Relaxed structures: Pt(001) on CaF2(110) (fluorite structure)

The metal film is strained to fit the substrate, and the learned potential PET-MAD placed it. DFT then relaxed the substrate's upper half and the film's two nearest planes, with the rest of the film rigid.

The substrate's slab alone (15 Ca and 30 F atoms), relaxed in r2SCAN+rVV10:
45
Lattice="0 5.4162 0 -11.4894 0 0 0 0 27.2206" pbc="T T F"
F -9.575 1.294 5.5
F -5.745 1.294 5.5
F -1.915 1.294 5.5
F -9.575 4.127 5.501
F -5.745 4.127 5.501
F -1.915 4.127 5.501
Ca -7.66 0.003 5.657
Ca -3.83 0.003 5.657
Ca 0 0.003 5.657
F -7.66 1.362 7.443
F -3.83 1.362 7.443
F 0 1.362 7.443
Ca -9.575 2.71 7.361
Ca -5.745 2.71 7.361
Ca -1.915 2.71 7.361
F -7.66 4.058 7.443
F -3.83 4.058 7.443
F 0 4.058 7.443
Ca -7.66 0 9.342
Ca -3.83 0 9.342
Ca 0 0 9.342
F -9.575 1.354 9.341
F -5.745 1.354 9.341
F -1.915 1.354 9.341
F -9.575 4.062 9.341
F -5.745 4.062 9.341
F -1.915 4.062 9.341
F -7.66 1.36 11.239
F -3.83 1.36 11.239
F 0 1.36 11.239
F -7.66 4.056 11.239
F -3.83 4.056 11.239
F 0 4.056 11.239
Ca -9.575 2.708 11.321
Ca -5.745 2.708 11.321
Ca -1.915 2.708 11.321
Ca -7.66 0.001 13.025
Ca -3.83 0.001 13.025
Ca 0 0.001 13.025
F -9.575 1.293 13.18
F -5.745 1.293 13.18
F -1.915 1.293 13.18
F -9.575 4.126 13.18
F -5.745 4.126 13.18
F -1.915 4.126 13.18

The strained film alone (32 Pt atoms), relaxed in r2SCAN+rVV10:
32
Lattice="0 5.4162 0 -11.4894 0 0 0 0 27.2206" pbc="T T F"
Pt -9.202 2.593 15.407
Pt -6.33 2.593 15.407
Pt -3.457 2.593 15.407
Pt -0.585 2.593 15.407
Pt -9.202 5.301 15.407
Pt -6.33 5.301 15.407
Pt -3.457 5.301 15.407
Pt -0.585 5.301 15.407
Pt -10.637 1.241 17.302
Pt -7.765 1.241 17.302
Pt -4.892 1.241 17.302
Pt -2.02 1.241 17.302
Pt -10.637 3.949 17.302
Pt -7.765 3.949 17.302
Pt -4.892 3.949 17.302
Pt -2.02 3.949 17.302
Pt -9.199 2.598 19.217
Pt -6.327 2.598 19.217
Pt -3.454 2.598 19.217
Pt -0.582 2.598 19.217
Pt -9.199 5.306 19.217
Pt -6.327 5.306 19.217
Pt -3.454 5.306 19.217
Pt -0.582 5.306 19.217
Pt -10.635 1.244 21.18
Pt -7.763 1.244 21.18
Pt -4.891 1.244 21.18
Pt -2.018 1.244 21.18
Pt -10.635 3.952 21.18
Pt -7.763 3.952 21.18
Pt -4.891 3.952 21.18
Pt -2.018 3.952 21.18
